Relaxed surfaces of TaPd12In3 (Cmmm)

Miller indices refer to the conventional cell with roughly a = 8.0 Å, b = 15.9 Å, c = 4.0 Å. A slab's termination, or an adsorbate's site, needn't be the most stable one. Unless it was free, the lattice is the bulk crystal's, which may come from another functional.

A (010) slab (6 In, 24 Pd and 2 Ta atoms), relaxed in RPBE with the first 16 atoms held:
32
Lattice="4.0319 0 0 0 8.1423 0 0 0 29.1117" pbc="T T F"
In 0 0 6.223
Pd 2.016 2.021 6.287
In 0 4.071 6.264
Pd 2.016 6.122 6.287
Pd 2.016 0 8.329
Pd 0 1.978 8.314
Pd 2.016 4.071 8.28
Pd 0 6.164 8.314
Ta 0 0 10.289
Pd 2.016 1.944 10.289
In 0 4.071 10.289
Pd 2.016 6.199 10.289
Pd 2.016 0 12.249
Pd 0 1.972 12.264
Pd 2.016 4.071 12.288
Pd 0 6.171 12.264
In 0 4.071 14.328
In 0 0 14.385
Pd 2.016 2.037 14.352
Pd 2.016 6.105 14.352
Pd 2.016 0 16.41
Pd 0 2.106 16.44
Pd 2.016 4.071 16.445
Pd 0 6.036 16.44
In 0 0 18.403
Pd 2.016 2.137 18.415
Ta 0 4.071 18.438
Pd 2.016 6.006 18.415
Pd 2.016 0 20.299
Pd 0 2.105 20.322
Pd 0 6.037 20.322
Pd 2.016 4.071 20.361

A (010) slab (6 In, 24 Pd and 2 Ta atoms), relaxed in RPBE with the first 16 atoms held:
32
Lattice="4.0319 0 0 0 8.1423 0 0 0 29.1117" pbc="T T F"
Pd 2.016 0 6.309
Pd 0 2.106 6.288
Pd 2.016 4.071 6.251
Pd 0 6.036 6.288
In 0 0 8.205
Pd 2.016 2.135 8.195
Ta 0 4.071 8.174
Pd 2.016 6.007 8.195
Pd 2.016 0 10.197
Pd 0 2.099 10.173
Pd 2.016 4.071 10.158
Pd 0 6.043 10.173
In 0 0 12.233
Pd 2.016 2.036 12.26
In 0 4.071 12.288
Pd 2.016 6.107 12.26
Pd 2.016 4.071 14.325
Pd 2.016 0 14.379
Pd 0 1.967 14.358
Pd 0 6.175 14.358
Ta 0 0 16.286
In 0 4.071 16.299
Pd 2.016 1.943 16.351
Pd 2.016 6.199 16.351
Pd 2.016 0 18.292
Pd 0 1.979 18.303
Pd 2.016 4.071 18.329
Pd 0 6.163 18.303
Pd 2.016 2.022 20.326
In 0 4.071 20.345
Pd 2.016 6.12 20.326
In 0 0 20.388

A (010) slab with O added as an adsorbate (12 In, 1 O, 48 Pd and 4 Ta atoms), relaxed in RPBE with the first 32 atoms held:
65
Lattice="8.0639 0 0 0 8.1423 0 0 0 29.1117" pbc="T T F"
In 0 0 6.223
In 4.032 0 6.223
Pd 2.016 2.021 6.287
Pd 6.048 2.021 6.287
In 0 4.071 6.264
In 4.032 4.071 6.264
Pd 2.016 6.122 6.287
Pd 6.048 6.122 6.287
Pd 2.016 0 8.329
Pd 6.048 0 8.329
Pd 0 1.978 8.314
Pd 4.032 1.978 8.314
Pd 2.016 4.071 8.28
Pd 6.048 4.071 8.28
Pd 0 6.164 8.314
Pd 4.032 6.164 8.314
Ta 0 0 10.289
Ta 4.032 0 10.289
Pd 2.016 1.944 10.289
Pd 6.048 1.944 10.289
In 0 4.071 10.289
In 4.032 4.071 10.289
Pd 2.016 6.199 10.289
Pd 6.048 6.199 10.289
Pd 2.016 0 12.249
Pd 6.048 0 12.249
Pd 0 1.972 12.264
Pd 4.032 1.972 12.264
Pd 2.016 4.071 12.288
Pd 6.048 4.071 12.288
Pd 0 6.171 12.264
Pd 4.032 6.171 12.264
In 0 4.071 14.331
In 4.032 4.071 14.33
In 0 0 14.374
In 4.032 0 14.37
Pd 2.018 2.042 14.351
Pd 6.046 2.042 14.351
Pd 2.018 6.1 14.351
Pd 6.046 6.1 14.351
Pd 2.017 0 16.394
Pd 6.047 0 16.394
Pd 4.032 2.113 16.449
Pd 4.032 6.029 16.449
Pd 0 2.102 16.451
Pd 2.003 4.071 16.454
Pd 6.061 4.071 16.454
Pd 0 6.041 16.451
In 4.032 0 18.325
In 0 0 18.35
Pd 2.003 2.156 18.441
Pd 6.061 2.156 18.441
Ta 4.032 4.071 18.392
Pd 2.003 5.986 18.441
Pd 6.061 5.986 18.441
Ta 0 4.071 18.461
Pd 2.019 0 20.292
Pd 6.044 0 20.292
Pd 4.032 1.911 20.33
Pd 4.032 6.231 20.33
Pd 0 1.89 20.419
Pd 0 6.252 20.419
O 0 4.071 20.451
Pd 2.352 4.071 20.458
Pd 5.712 4.071 20.458

A (010) slab with O added as an adsorbate (12 In, 1 O, 48 Pd and 4 Ta atoms), relaxed in RPBE with the first 32 atoms held:
65
Lattice="8.0639 0 0 0 8.1423 0 0 0 29.1117" pbc="T T F"
In 0 0 6.223
In 4.032 0 6.223
Pd 2.016 2.021 6.287
Pd 6.048 2.021 6.287
In 0 4.071 6.264
In 4.032 4.071 6.264
Pd 2.016 6.122 6.287
Pd 6.048 6.122 6.287
Pd 2.016 0 8.329
Pd 6.048 0 8.329
Pd 0 1.978 8.314
Pd 4.032 1.978 8.314
Pd 2.016 4.071 8.28
Pd 6.048 4.071 8.28
Pd 0 6.164 8.314
Pd 4.032 6.164 8.314
Ta 0 0 10.289
Ta 4.032 0 10.289
Pd 2.016 1.944 10.289
Pd 6.048 1.944 10.289
In 0 4.071 10.289
In 4.032 4.071 10.289
Pd 2.016 6.199 10.289
Pd 6.048 6.199 10.289
Pd 2.016 0 12.249
Pd 6.048 0 12.249
Pd 0 1.972 12.264
Pd 4.032 1.972 12.264
Pd 2.016 4.071 12.288
Pd 6.048 4.071 12.288
Pd 0 6.171 12.264
Pd 4.032 6.171 12.264
In 0.001 4.07 14.324
In 4.031 4.07 14.324
Pd 2.016 6.11 14.339
In 4.034 0.001 14.379
In 8.062 0.001 14.379
Pd 2.016 2.034 14.352
Pd 6.048 2.043 14.352
Pd 6.048 6.102 14.353
Pd 2.016 0.007 16.411
Pd 6.048 0.003 16.405
Pd 4.034 2.097 16.437
Pd 8.062 2.097 16.437
Pd 2.016 4.058 16.428
Pd 6.048 4.072 16.447
Pd 4.041 6.041 16.428
Pd 8.055 6.041 16.428
Pd 2.016 6.007 18.324
In 4.033 0.011 18.412
In 8.063 0.011 18.412
Pd 6.048 2.13 18.41
Pd 2.016 2.157 18.433
Ta 4.064 4.05 18.429
Ta 8.032 4.05 18.429
Pd 6.048 6.026 18.431
Pd 2.016 0.007 20.334
Pd 6.048 0.006 20.303
Pd 0.005 2.114 20.321
Pd 4.027 2.114 20.321
Pd 6.048 4.088 20.341
Pd 0.025 6.038 20.332
Pd 4.007 6.038 20.332
Pd 2.016 4.113 20.359
O 2.016 6.135 21.264
